Relaxed structures from a DFT study of Ti on Si's site at the Si core of the basal 90° Shockley partial in SiC (P63mc)

They can include metastable forms and reference structures, such as a clean host or a free molecule. Learned potentials proposed many of the starting structures, and made any amorphous part.

The defect in the dipole's cell (C448Si447Ti, charge -2, net moment 0.1 μB), relaxed in r2SCAN:
896
Lattice="19.5527 -20.1928 -1.5565 17.7566 20.1928 1.5522 0 0 12.3107" pbc="T T T"
Si 8.972 -2.384 -0.185
C 8.887 -5.506 -0.063
C 17.591 -17.963 -0.013
Si 19.379 -17.341 -0.008
C 19.463 -15.448 -0.01
Si 15.951 -14.791 -0.01
Si 21.25 -14.824 -0.012
C 15.977 -12.901 -0.011
C 21.29 -12.921 -0.014
Si 14.211 -12.277 -0.011
Si 19.518 -12.289 -0.012
Si 24.857 -12.306 -0.02
C 14.204 -10.402 -0.012
C 19.519 -10.397 -0.012
C 24.864 -10.395 -0.015
Si 12.429 -9.793 -0.013
Si 17.741 -9.767 -0.011
Si 23.079 -9.759 -0.013
Si 28.43 -9.75 -0.016
C 12.408 -7.918 -0.019
C 17.713 -7.874 -0.011
C 23.062 -7.854 -0.011
C 28.439 -7.82 -0.01
Si 8.881 -7.355 -0.035
Si 14.167 -7.284 -0.012
Si 19.482 -7.243 -0.01
Si 24.842 -7.205 -0.011
Si 30.233 -7.195 -0.02
C 14.123 -5.407 -0.009
C 19.423 -5.354 -0.009
C 24.794 -5.313 -0.008
C 30.266 -5.287 -0.028
Si 10.641 -4.887 -0.019
Si 5.408 -4.813 -0.022
Si 15.867 -4.749 -0.007
Si 21.188 -4.71 -0.01
Si 32.087 -4.678 -0.018
Si 26.573 -4.624 -0.003
C 10.65 -3.056 -0.009
C 5.492 -2.927 -0.019
C 15.766 -2.858 0
C 21.066 -2.815 -0.014
C 26.416 -2.769 -0.036
C 32.215 -2.778 -0.039
Si 13.983 -2.253 0.003
Si 3.792 -2.236 0.01
Si 19.255 -2.201 -0.007
Si 24.611 -2.146 -0.015
Si 30.427 -2.099 -0.033
C 13.779 -0.365 0.027
C 19.046 -0.314 -0.003
C 36.023 -0.303 -0.007
C 4.057 -0.346 0.071
Si 5.932 0.247 0.123
Si 11.986 0.231 0.07
Si 27.209 0.488 0.406
Si 9.401 0.208 1.201
C 8.071 -3.028 1.363
Si 25.092 0.502 1.413
C 8.965 2.098 1.413
C 20.239 -17.979 1.533
C 22.126 -15.465 1.529
C 16.816 -15.428 1.528
Si 18.593 -14.81 1.528
Si 23.925 -14.848 1.521
C 13.33 -12.88 1.529
C 18.63 -12.912 1.527
C 23.959 -12.936 1.52
Si 16.863 -12.282 1.527
Si 22.183 -12.296 1.525
C 11.549 -10.412 1.527
C 16.86 -10.398 1.527
C 22.188 -10.397 1.526
C 27.539 -10.403 1.521
Si 9.772 -9.811 1.524
Si 15.084 -9.778 1.527
Si 20.406 -9.764 1.528
Si 25.76 -9.747 1.524
C 9.762 -7.945 1.511
C 15.057 -7.894 1.526
C 20.38 -7.865 1.529
C 25.758 -7.825 1.528
Si 11.526 -7.326 1.526
Si 16.818 -7.258 1.529
Si 22.157 -7.23 1.528
Si 27.545 -7.156 1.532
C 6.256 -5.458 1.515
C 11.505 -5.465 1.529
C 16.763 -5.373 1.531
C 22.099 -5.338 1.53
C 27.544 -5.219 1.54
Si 8.028 -4.877 1.457
Si 13.237 -4.787 1.529
Si 18.517 -4.728 1.531
Si 23.874 -4.684 1.531
Si 29.41 -4.617 1.527
C 2.894 -2.873 1.541
C 13.163 -2.897 1.541
C 18.4 -2.835 1.534
C 23.743 -2.791 1.532
C 29.646 -2.767 1.512
Si 6.372 -2.356 1.526
Si 11.393 -2.309 1.526
Si 16.603 -2.217 1.541
Si 21.923 -2.183 1.531
Si 33.137 -2.17 1.524
C 21.683 -0.297 1.53
C 33.381 -0.276 1.502
Si 19.889 0.324 1.539
Si 35.174 0.339 1.524
Si 29.971 0.43 1.537
C 14.377 2.179 1.549
C 19.721 2.219 1.542
Si 5.182 2.8 1.542
Si 10.747 2.761 1.515
Si 16.149 2.821 1.545
Si 21.469 2.859 1.541
Si 31.879 2.907 1.545
C 5.253 4.7 1.535
C 10.688 4.664 1.529
C 16.066 4.713 1.542
C 21.396 4.746 1.546
C 31.936 4.792 1.545
Si 7.058 5.311 1.509
Si 12.467 5.319 1.538
Si 17.837 5.354 1.543
C 7.083 7.234 1.525
C 12.445 7.23 1.539
C 17.798 7.25 1.543
C 23.119 7.278 1.548
C 28.427 7.32 1.544
Si 10.655 7.86 1.536
Si 16.013 7.871 1.542
Si 21.343 7.883 1.545
Si 26.653 7.91 1.549
C 10.657 9.778 1.54
C 16.007 9.765 1.543
C 21.329 9.762 1.542
C 26.644 9.773 1.539
Si 14.228 10.406 1.542
Si 19.558 10.394 1.543
Si 24.868 10.379 1.54
C 24.865 12.247 1.535
C 14.252 12.311 1.544
C 19.572 12.285 1.544
Si 16.04 12.932 1.544
Si 21.347 12.897 1.542
C 16.1 14.824 1.547
C 21.391 14.778 1.542
Si 17.894 15.45 1.548
Si 16.267 17.996 1.549
Ti 27.647 -2.159 1.609
C 11.152 -0.42 1.591
C 1.351 -0.318 1.55
C 16.384 -0.331 1.558
Si 3.155 0.306 1.568
Si 14.565 0.286 1.582
C 3.357 2.195 1.551
C 30.117 2.319 1.561
C 24.918 2.366 1.555
Si 26.674 2.971 1.607
C 26.668 4.837 1.576
Si 23.149 5.396 1.552
Si 28.429 5.452 1.55
C 18.015 17.344 1.554
C 6.745 -0.522 1.759
C 28.258 -0.149 1.767
C 8.276 -0.526 2.472
Si 8.807 -2.355 2.905
Si 8.881 -7.342 3.046
C 8.876 -5.481 3.02
Si 10.615 -4.831 3.049
C 24.387 -0.247 3.01
C 30.856 -0.233 3.027
Si 7.939 2.725 2.97
C 7.957 4.646 3.026
C 17.586 -17.963 3.068
Si 19.375 -17.341 3.069
C 19.46 -15.447 3.068
Si 15.958 -14.783 3.068
Si 21.248 -14.824 3.067
C 15.982 -12.896 3.068
C 21.288 -12.92 3.064
Si 14.213 -12.279 3.069
Si 19.516 -12.29 3.067
Si 24.859 -12.308 3.057
C 14.206 -10.405 3.067
C 19.518 -10.397 3.067
C 24.866 -10.395 3.062
Si 12.432 -9.797 3.065
Si 17.74 -9.768 3.067
Si 23.081 -9.758 3.065
Si 28.43 -9.748 3.06
C 12.414 -7.928 3.06
C 17.712 -7.876 3.068
C 23.065 -7.851 3.067
C 28.438 -7.819 3.069
Si 14.169 -7.285 3.063
Si 19.481 -7.244 3.068
Si 24.846 -7.2 3.066
Si 30.233 -7.194 3.072
C 14.126 -5.408 3.064
C 19.421 -5.355 3.071
C 24.803 -5.304 3.068
C 30.265 -5.285 3.082
Si 5.409 -4.819 3.064
Si 15.867 -4.747 3.07
Si 21.186 -4.711 3.07
Si 32.092 -4.684 3.074
Si 26.584 -4.606 3.094
C 5.498 -2.942 3.072
C 10.573 -2.937 3.056
C 15.763 -2.854 3.077
C 21.06 -2.819 3.072
C 32.225 -2.795 3.091
Si 3.787 -2.246 3.08
Si 13.974 -2.247 3.085
Si 19.252 -2.201 3.074
Si 24.63 -2.138 3.068
Si 30.453 -2.1 3.054
C 3.975 -0.351 3.11
C 13.694 -0.365 3.139
C 19.037 -0.316 3.073
C 36.012 -0.301 3.077
Si 5.764 0.245 3.146
Si 0.511 0.324 3.094
Si 17.241 0.31 3.085
Si 22.547 0.353 3.051
Si 32.588 0.368 3.057
C 6.069 2.134 3.067
C 11.658 2.122 3.085
C 17.065 2.205 3.082
C 22.351 2.243 3.083
C 32.728 2.263 3.079
Si 2.491 2.83 3.093
Si 13.448 2.784 3.089
Si 18.822 2.841 3.079
Si 24.075 2.917 3.1
Si 34.5 2.874 3.078
Si 29.29 3 3.096
C 13.375 4.683 3.079
C 18.74 4.729 3.081
C 24.032 4.794 3.101
C 29.307 4.855 3.086
Si 9.758 5.283 3.064
Si 15.155 5.336 3.082
Si 20.501 5.37 3.083
Si 25.786 5.436 3.108
Si 31.078 5.437 3.083
C 9.761 7.213 3.074
C 15.122 7.24 3.081
C 20.463 7.26 3.083
C 25.771 7.306 3.092
Si 7.98 7.869 3.068
Si 13.333 7.864 3.08
Si 18.683 7.876 3.081
Si 23.996 7.898 3.086
Si 29.313 7.915 3.083
C 13.331 9.77 3.081
C 18.672 9.763 3.081
C 23.983 9.766 3.08
Si 11.551 10.427 3.079
Si 16.898 10.4 3.081
Si 22.211 10.387 3.081
C 11.568 12.348 3.082
C 16.919 12.297 3.083
C 22.217 12.267 3.08
Si 18.699 12.918 3.083
Si 23.989 12.866 3.073
Si 13.365 12.959 3.082
C 18.756 14.806 3.086
C 13.415 14.857 3.082
Si 20.54 15.427 3.084
Si 15.225 15.471 3.085
C 15.347 17.366 3.087
Si 18.917 17.981 3.094
C 26.418 -2.739 3.198
Si 11.816 0.222 3.186
C 27.538 2.385 3.162
Si 27.911 0.567 3.451
Si 8.336 0.218 4.294
C 8.057 -3.007 4.495
Si 29.99 0.539 4.484
C 8.794 2.084 4.502
C 20.238 -17.978 4.608
C 22.125 -15.462 4.604
C 16.812 -15.434 4.607
Si 18.592 -14.811 4.608
Si 23.923 -14.849 4.596
C 13.326 -12.89 4.608
C 18.628 -12.913 4.606
C 23.96 -12.936 4.596
Si 16.862 -12.283 4.607
Si 22.183 -12.296 4.602
C 11.549 -10.412 4.604
C 16.859 -10.398 4.607
C 22.189 -10.395 4.604
C 27.538 -10.403 4.597
Si 9.773 -9.812 4.599
Si 15.084 -9.776 4.606
Si 20.407 -9.763 4.605
Si 25.759 -9.748 4.601
C 9.763 -7.947 4.584
C 15.056 -7.892 4.604
C 20.384 -7.863 4.607
C 25.756 -7.827 4.605
Si 11.525 -7.324 4.59
Si 16.818 -7.257 4.607
Si 22.161 -7.225 4.606
Si 27.541 -7.17 4.611
C 6.257 -5.465 4.597
C 11.503 -5.459 4.582
C 16.762 -5.372 4.609
C 22.107 -5.33 4.609
C 27.529 -5.245 4.625
Si 8.019 -4.868 4.556
Si 13.243 -4.798 4.603
Si 18.516 -4.727 4.61
Si 23.883 -4.668 4.606
Si 29.333 -4.594 4.598
C 2.896 -2.868 4.621
C 13.177 -2.918 4.612
C 18.399 -2.835 4.613
C 23.749 -2.77 4.618
C 29.336 -2.626 4.585
Si 11.411 -2.363 4.625
Si 6.376 -2.297 4.608
Si 16.603 -2.217 4.617
Si 21.921 -2.178 4.612
Si 33.149 -2.17 4.613
C 1.366 -0.318 4.642
C 16.398 -0.331 4.624
C 21.679 -0.295 4.583
C 33.382 -0.279 4.613
Si 14.59 0.288 4.64
Si 19.884 0.325 4.603
Si 35.173 0.34 4.621
Si 25.118 0.383 4.597
C 3.372 2.19 4.634
C 14.393 2.182 4.622
C 19.715 2.219 4.617
C 24.96 2.284 4.634
C 30.154 2.395 4.627
Si 10.678 2.689 4.597
Si 5.202 2.785 4.629
Si 16.157 2.825 4.621
Si 21.462 2.86 4.618
Si 31.903 2.938 4.62
C 10.655 4.623 4.609
C 5.26 4.69 4.615
C 16.07 4.715 4.619
C 21.393 4.748 4.622
C 31.949 4.812 4.621
Si 7.065 5.299 4.586
Si 12.45 5.299 4.616
Si 17.839 5.355 4.62
Si 23.143 5.409 4.628
Si 28.43 5.445 4.633
C 7.085 7.227 4.603
C 12.437 7.219 4.617
C 17.8 7.251 4.62
C 23.115 7.286 4.625
C 28.428 7.315 4.625
Si 10.653 7.861 4.613
Si 16.014 7.871 4.619
Si 21.341 7.886 4.622
Si 26.653 7.909 4.628
C 10.656 9.779 4.616
C 16.007 9.766 4.62
C 21.327 9.764 4.62
C 26.643 9.771 4.617
Si 14.228 10.408 4.619
Si 19.557 10.395 4.621
Si 24.869 10.381 4.618
C 14.251 12.314 4.62
C 19.571 12.284 4.621
C 24.866 12.252 4.612
Si 16.04 12.933 4.622
Si 21.346 12.896 4.62
C 16.099 14.825 4.624
C 21.39 14.776 4.621
Si 17.894 15.452 4.625
C 18.014 17.348 4.632
Si 16.264 17.997 4.63
Si 27.338 -2.064 4.667
C 6.593 -0.402 4.687
Si 3.182 0.301 4.666
Si 26.674 2.971 4.679
C 26.664 4.835 4.654
C 11.021 -0.534 4.835
C 26.893 -0.223 4.794
C 9.48 -0.553 5.512
Si 8.972 -2.384 5.97
C 17.587 -17.965 6.143
Si 19.377 -17.342 6.148
C 19.462 -15.449 6.145
Si 15.945 -14.798 6.145
Si 21.25 -14.825 6.144
C 15.974 -12.905 6.145
C 21.29 -12.921 6.142
Si 14.209 -12.278 6.145
Si 19.517 -12.289 6.144
Si 24.857 -12.307 6.134
C 14.204 -10.403 6.143
C 19.519 -10.396 6.144
C 24.865 -10.395 6.14
Si 12.429 -9.793 6.142
Si 17.742 -9.767 6.145
Si 23.083 -9.754 6.142
Si 28.431 -9.755 6.137
C 12.407 -7.918 6.137
C 17.713 -7.874 6.145
C 23.07 -7.844 6.145
C 28.44 -7.829 6.143
Si 8.881 -7.355 6.121
Si 14.166 -7.284 6.143
Si 19.483 -7.242 6.146
Si 24.854 -7.193 6.144
Si 30.232 -7.198 6.135
C 8.887 -5.506 6.092
C 14.123 -5.407 6.146
C 19.423 -5.353 6.148
C 24.82 -5.282 6.149
C 30.259 -5.284 6.129
Si 10.641 -4.887 6.136
Si 5.409 -4.813 6.134
Si 15.867 -4.749 6.149
Si 21.188 -4.708 6.147
Si 32.081 -4.685 6.14
C 10.65 -3.056 6.146
C 5.493 -2.927 6.136
C 32.17 -2.781 6.136
Si 30.374 -2.105 6.117
C 24.23 -0.261 6.104
C 30.66 -0.216 6.088
Si 22.486 0.346 6.129
Si 32.51 0.37 6.128
C 11.684 2.124 6.141
Si 7.949 2.725 6.091
C 7.959 4.649 6.125
Si 9.759 5.288 6.143
Si 7.98 7.869 6.144
Si 26.615 -4.61 6.182
C 15.764 -2.858 6.155
C 21.059 -2.813 6.151
Si 13.982 -2.253 6.158
Si 3.793 -2.236 6.165
Si 19.25 -2.2 6.153
Si 24.626 -2.119 6.166
C 13.779 -0.365 6.182
C 4.058 -0.346 6.226
C 19.045 -0.313 6.154
C 36.024 -0.304 6.152
Si 11.986 0.231 6.226
Si 0.506 0.325 6.168
Si 17.235 0.31 6.167
C 6.101 2.142 6.183
C 17.063 2.204 6.163
C 22.344 2.244 6.153
C 32.708 2.257 6.158
C 27.518 2.354 6.232
Si 2.49 2.836 6.167
Si 13.46 2.797 6.152
Si 18.822 2.839 6.159
Si 24.068 2.928 6.156
Si 29.275 2.944 6.177
Si 34.489 2.866 6.16
C 13.381 4.69 6.155
C 18.739 4.728 6.16
C 24.029 4.799 6.161
C 29.297 4.82 6.171
Si 15.158 5.339 6.156
Si 20.501 5.369 6.161
Si 25.785 5.438 6.184
Si 31.068 5.422 6.161
C 9.762 7.215 6.15
C 15.124 7.241 6.157
C 20.463 7.259 6.161
C 25.77 7.307 6.17
Si 13.334 7.863 6.155
Si 18.683 7.876 6.16
Si 23.995 7.898 6.164
Si 29.313 7.917 6.161
C 13.333 9.767 6.156
C 18.672 9.763 6.16
C 23.983 9.766 6.158
Si 11.553 10.421 6.156
Si 16.898 10.399 6.159
Si 22.211 10.387 6.159
C 11.574 12.336 6.16
C 16.919 12.297 6.16
C 22.217 12.267 6.157
Si 18.7 12.918 6.161
Si 23.99 12.863 6.153
Si 13.368 12.953 6.162
C 13.422 14.849 6.166
C 18.756 14.807 6.163
Si 20.54 15.43 6.163
Si 15.228 15.468 6.166
C 15.354 17.364 6.174
Si 18.919 17.981 6.175
C 26.558 -2.677 6.259
Si 5.932 0.248 6.278
Si 27.173 0.534 6.524
Si 9.401 0.208 7.356
C 8.071 -3.028 7.518
Si 8.028 -4.877 7.612
Si 25.081 0.527 7.562
C 8.965 2.098 7.568
C 20.239 -17.98 7.688
C 22.126 -15.465 7.684
C 16.813 -15.432 7.683
Si 18.591 -14.811 7.683
Si 23.925 -14.848 7.676
C 13.329 -12.883 7.684
C 18.628 -12.913 7.682
C 23.959 -12.936 7.675
Si 16.861 -12.284 7.682
Si 22.183 -12.295 7.68
C 11.549 -10.412 7.682
C 16.859 -10.399 7.682
C 22.19 -10.393 7.681
C 27.539 -10.406 7.676
Si 9.772 -9.811 7.68
Si 15.084 -9.778 7.683
Si 20.408 -9.762 7.683
Si 25.759 -9.75 7.678
C 9.762 -7.945 7.667
C 15.057 -7.895 7.681
C 20.384 -7.862 7.684
C 25.758 -7.829 7.682
Si 11.526 -7.326 7.681
Si 16.818 -7.258 7.684
Si 22.162 -7.225 7.684
Si 27.547 -7.182 7.686
C 6.256 -5.458 7.671
C 11.504 -5.465 7.684
C 16.762 -5.373 7.687
C 22.108 -5.331 7.685
C 27.553 -5.266 7.697
Si 13.237 -4.787 7.684
Si 18.515 -4.727 7.687
Si 23.884 -4.674 7.687
Si 29.383 -4.651 7.684
C 2.896 -2.873 7.696
C 13.162 -2.896 7.696
C 18.394 -2.835 7.69
C 23.76 -2.781 7.69
C 29.455 -2.756 7.684
Si 6.372 -2.356 7.681
Si 11.392 -2.309 7.681
Si 16.599 -2.217 7.697
Si 21.925 -2.178 7.688
Si 33.121 -2.172 7.681
C 11.151 -0.42 7.747
C 1.353 -0.318 7.706
C 16.383 -0.331 7.714
C 21.686 -0.294 7.687
C 33.373 -0.281 7.659
Si 3.156 0.306 7.724
Si 14.564 0.286 7.738
Si 19.889 0.326 7.696
Si 35.171 0.337 7.68
Si 29.934 0.393 7.683
C 3.358 2.195 7.706
C 14.377 2.179 7.705
C 19.722 2.219 7.697
C 30.089 2.289 7.716
C 24.913 2.382 7.709
Si 5.183 2.8 7.697
Si 10.747 2.761 7.67
Si 16.149 2.822 7.7
Si 21.469 2.86 7.697
Si 31.865 2.892 7.7
C 5.253 4.701 7.691
C 10.688 4.664 7.684
C 16.066 4.713 7.697
C 21.396 4.747 7.701
C 26.667 4.843 7.732
C 31.926 4.78 7.7
Si 7.058 5.311 7.664
Si 12.468 5.319 7.693
Si 17.837 5.354 7.698
Si 23.149 5.398 7.708
Si 28.429 5.454 7.706
C 7.083 7.234 7.68
C 12.445 7.229 7.695
C 17.798 7.249 7.698
C 23.119 7.279 7.704
C 28.427 7.32 7.7
Si 10.655 7.859 7.691
Si 16.013 7.87 7.697
Si 21.343 7.883 7.7
Si 26.652 7.911 7.705
C 10.658 9.776 7.695
C 16.007 9.764 7.698
C 21.329 9.762 7.698
C 26.644 9.774 7.695
Si 14.228 10.405 7.697
Si 19.558 10.394 7.698
Si 24.867 10.379 7.696
C 24.865 12.247 7.69
C 14.252 12.309 7.7
C 19.573 12.284 7.699
Si 16.04 12.93 7.7
Si 21.347 12.897 7.697
C 16.1 14.822 7.703
C 21.391 14.778 7.698
Si 17.894 15.449 7.704
C 18.015 17.344 7.712
Si 16.267 17.995 7.709
Si 27.656 -2.09 7.76
Si 26.668 2.984 7.763
C 6.745 -0.522 7.914
C 28.162 -0.237 7.893
C 8.276 -0.526 8.627
Si 8.807 -2.355 9.061
Si 7.939 2.725 9.126
C 17.585 -17.963 9.221
Si 19.375 -17.341 9.223
C 19.46 -15.447 9.222
Si 15.957 -14.784 9.223
Si 21.248 -14.824 9.221
C 15.981 -12.897 9.223
C 21.288 -12.92 9.218
Si 14.212 -12.28 9.224
Si 19.516 -12.289 9.221
Si 24.859 -12.309 9.212
C 14.206 -10.405 9.222
C 19.519 -10.396 9.221
C 24.866 -10.397 9.217
Si 12.431 -9.798 9.22
Si 17.741 -9.768 9.222
Si 23.083 -9.755 9.22
Si 28.432 -9.756 9.217
C 12.414 -7.928 9.215
C 17.712 -7.875 9.222
C 23.07 -7.845 9.222
C 28.441 -7.831 9.225
Si 8.881 -7.342 9.201
Si 14.169 -7.285 9.218
Si 19.482 -7.243 9.223
Si 24.854 -7.196 9.223
Si 30.233 -7.2 9.228
C 8.876 -5.481 9.175
C 14.126 -5.408 9.219
C 19.421 -5.355 9.224
C 24.822 -5.288 9.222
C 30.262 -5.286 9.236
Si 5.409 -4.819 9.22
Si 10.615 -4.831 9.205
Si 15.866 -4.747 9.226
Si 21.186 -4.71 9.223
Si 32.088 -4.693 9.227
Si 26.618 -4.617 9.226
C 5.498 -2.942 9.228
C 10.573 -2.937 9.211
C 15.761 -2.854 9.233
C 21.055 -2.819 9.22
C 32.19 -2.8 9.231
C 26.566 -2.687 9.215
Si 3.788 -2.247 9.235
Si 13.973 -2.247 9.241
Si 19.249 -2.201 9.226
Si 24.669 -2.126 9.2
Si 30.411 -2.111 9.228
C 19.037 -0.316 9.228
C 36.013 -0.302 9.229
C 24.406 -0.24 9.161
C 30.828 -0.248 9.174
Si 0.512 0.323 9.248
Si 17.24 0.311 9.241
Si 22.553 0.354 9.207
Si 32.572 0.361 9.209
C 6.069 2.134 9.222
C 11.658 2.122 9.24
C 17.066 2.205 9.237
C 22.353 2.244 9.238
C 32.718 2.256 9.233
Si 2.491 2.83 9.248
Si 13.448 2.784 9.244
Si 18.823 2.841 9.235
Si 34.494 2.87 9.233
C 7.957 4.646 9.181
C 13.376 4.683 9.235
C 18.74 4.729 9.236
C 29.304 4.849 9.24
Si 9.758 5.282 9.219
Si 15.155 5.336 9.237
Si 20.501 5.37 9.239
Si 31.075 5.433 9.239
C 9.762 7.212 9.229
C 15.123 7.239 9.236
C 20.463 7.259 9.239
C 25.771 7.307 9.248
Si 7.98 7.867 9.223
Si 13.333 7.863 9.236
Si 18.684 7.876 9.237
Si 23.995 7.898 9.243
Si 29.313 7.915 9.239
C 13.332 9.769 9.237
C 18.672 9.763 9.237
C 23.983 9.766 9.236
Si 11.551 10.424 9.234
Si 16.898 10.399 9.237
Si 22.211 10.387 9.236
C 11.568 12.346 9.237
C 16.92 12.296 9.238
C 22.217 12.267 9.235
Si 18.7 12.917 9.238
Si 23.989 12.866 9.229
Si 13.365 12.955 9.237
C 18.757 14.805 9.241
C 13.414 14.853 9.238
Si 20.541 15.427 9.239
Si 15.224 15.468 9.24
C 15.336 17.365 9.242
Si 18.92 17.98 9.249
C 3.976 -0.351 9.265
C 13.693 -0.365 9.295
Si 5.764 0.245 9.301
Si 11.816 0.222 9.341
C 27.532 2.372 9.309
Si 24.074 2.922 9.26
Si 29.282 2.994 9.252
C 24.032 4.796 9.258
Si 25.786 5.438 9.266
Si 27.884 0.555 9.608
Si 8.336 0.218 10.45
Si 29.983 0.539 10.637
C 9.763 -7.947 10.74
Si 11.525 -7.324 10.745
C 11.503 -5.459 10.737
Si 8.019 -4.868 10.711
C 8.057 -3.007 10.651
C 23.756 -2.774 10.734
Si 21.926 -2.179 10.749
C 21.684 -0.296 10.736
C 8.794 2.085 10.657
Si 7.065 5.298 10.742
C 20.238 -17.977 10.762
C 22.125 -15.462 10.758
C 16.814 -15.432 10.762
Si 18.593 -14.81 10.762
Si 23.923 -14.849 10.752
C 13.326 -12.889 10.763
C 18.629 -12.912 10.761
C 23.96 -12.936 10.751
Si 16.863 -12.282 10.762
Si 22.183 -12.296 10.756
C 11.549 -10.412 10.759
C 16.859 -10.397 10.761
C 22.189 -10.396 10.758
C 27.539 -10.404 10.754
Si 9.773 -9.812 10.755
Si 15.084 -9.776 10.76
Si 20.407 -9.763 10.76
Si 25.758 -9.75 10.756
C 15.056 -7.892 10.759
C 20.383 -7.863 10.761
C 25.755 -7.831 10.761
Si 16.818 -7.258 10.761
Si 22.16 -7.226 10.761
Si 27.541 -7.175 10.762
C 6.257 -5.465 10.752
C 16.762 -5.372 10.764
C 22.106 -5.332 10.76
C 27.53 -5.255 10.769
Si 13.243 -4.798 10.759
Si 18.516 -4.728 10.764
Si 23.883 -4.673 10.758
Si 29.335 -4.598 10.767
C 2.896 -2.868 10.776
C 13.177 -2.918 10.768
C 18.398 -2.835 10.767
C 29.341 -2.63 10.768
Si 11.411 -2.363 10.781
Si 6.376 -2.297 10.763
Si 16.603 -2.218 10.772
Si 33.153 -2.171 10.754
Si 27.336 -2.079 10.832
C 6.593 -0.402 10.843
C 1.367 -0.318 10.796
C 16.398 -0.331 10.779
C 33.379 -0.279 10.759
Si 3.182 0.301 10.821
Si 14.59 0.288 10.795
Si 19.887 0.325 10.758
Si 35.172 0.34 10.771
Si 25.126 0.379 10.763
C 3.372 2.19 10.789
C 14.393 2.181 10.778
C 19.717 2.219 10.772
C 24.96 2.28 10.79
C 30.148 2.392 10.779
Si 10.678 2.688 10.752
Si 5.202 2.785 10.785
Si 16.157 2.824 10.776
Si 21.463 2.859 10.775
Si 31.9 2.936 10.776
Si 26.676 2.961 10.84
C 10.655 4.623 10.765
C 5.26 4.69 10.77
C 16.07 4.714 10.774
C 21.393 4.747 10.778
C 26.665 4.828 10.807
C 31.947 4.81 10.776
Si 12.45 5.298 10.771
Si 17.839 5.355 10.775
Si 23.143 5.408 10.786
Si 28.429 5.442 10.789
C 7.085 7.226 10.759
C 12.438 7.218 10.772
C 17.8 7.25 10.776
C 23.115 7.285 10.781
C 28.428 7.313 10.78
Si 10.654 7.859 10.768
Si 16.014 7.871 10.775
Si 21.341 7.886 10.778
Si 26.653 7.909 10.784
C 10.658 9.775 10.772
C 16.007 9.765 10.775
C 21.328 9.764 10.775
C 26.643 9.771 10.772
Si 14.229 10.407 10.774
Si 19.557 10.394 10.776
Si 24.869 10.381 10.773
C 14.252 12.312 10.775
C 19.572 12.284 10.777
C 24.866 12.252 10.767
Si 16.04 12.931 10.776
Si 21.346 12.896 10.775
C 16.1 14.823 10.777
C 21.39 14.776 10.776
Si 17.895 15.451 10.779
C 18.015 17.347 10.784
Si 16.266 17.996 10.781
C 11.021 -0.533 10.991
C 26.897 -0.238 10.959
C 9.48 -0.553 11.668
C 30.676 -0.202 12.238
Si 7.949 2.725 12.246
C 24.233 -0.273 12.26
Si 0.506 0.325 12.322
Si 17.235 0.31 12.321
Si 22.492 0.342 12.286
Si 32.516 0.376 12.28
C 6.1 2.142 12.338
C 11.684 2.124 12.296
C 17.063 2.203 12.317
C 22.345 2.241 12.309
C 32.714 2.263 12.311
Si 2.49 2.836 12.322
Si 13.46 2.797 12.308
Si 18.822 2.838 12.314
Si 24.072 2.92 12.316
Si 29.275 2.942 12.337
Si 34.493 2.868 12.313
C 7.959 4.649 12.28
C 13.381 4.69 12.31
C 18.739 4.727 12.315
C 24.03 4.794 12.318
C 29.297 4.82 12.326
Si 9.759 5.288 12.298
Si 15.158 5.339 12.311
Si 20.501 5.368 12.317
Si 25.787 5.433 12.34
Si 31.069 5.423 12.317
C 9.762 7.215 12.306
C 15.124 7.241 12.313
C 20.463 7.259 12.317
C 25.771 7.304 12.324
Si 7.98 7.869 12.301
Si 13.334 7.862 12.31
Si 18.683 7.876 12.315
Si 23.996 7.897 12.32
Si 29.313 7.916 12.316
C 13.334 9.767 12.312
C 18.672 9.763 12.315
C 23.984 9.766 12.313
Si 11.554 10.42 12.312
Si 16.898 10.399 12.315
Si 22.212 10.386 12.314
C 11.574 12.334 12.315
C 16.919 12.297 12.316
C 22.217 12.266 12.313
Si 18.7 12.918 12.316
Si 23.99 12.863 12.308
Si 13.368 12.953 12.316
C 13.423 14.848 12.318
C 18.756 14.807 12.318
Si 20.54 15.43 12.318
Si 15.229 15.468 12.317
C 15.357 17.363 12.316
Si 18.919 17.981 12.328
C 27.519 2.339 12.385
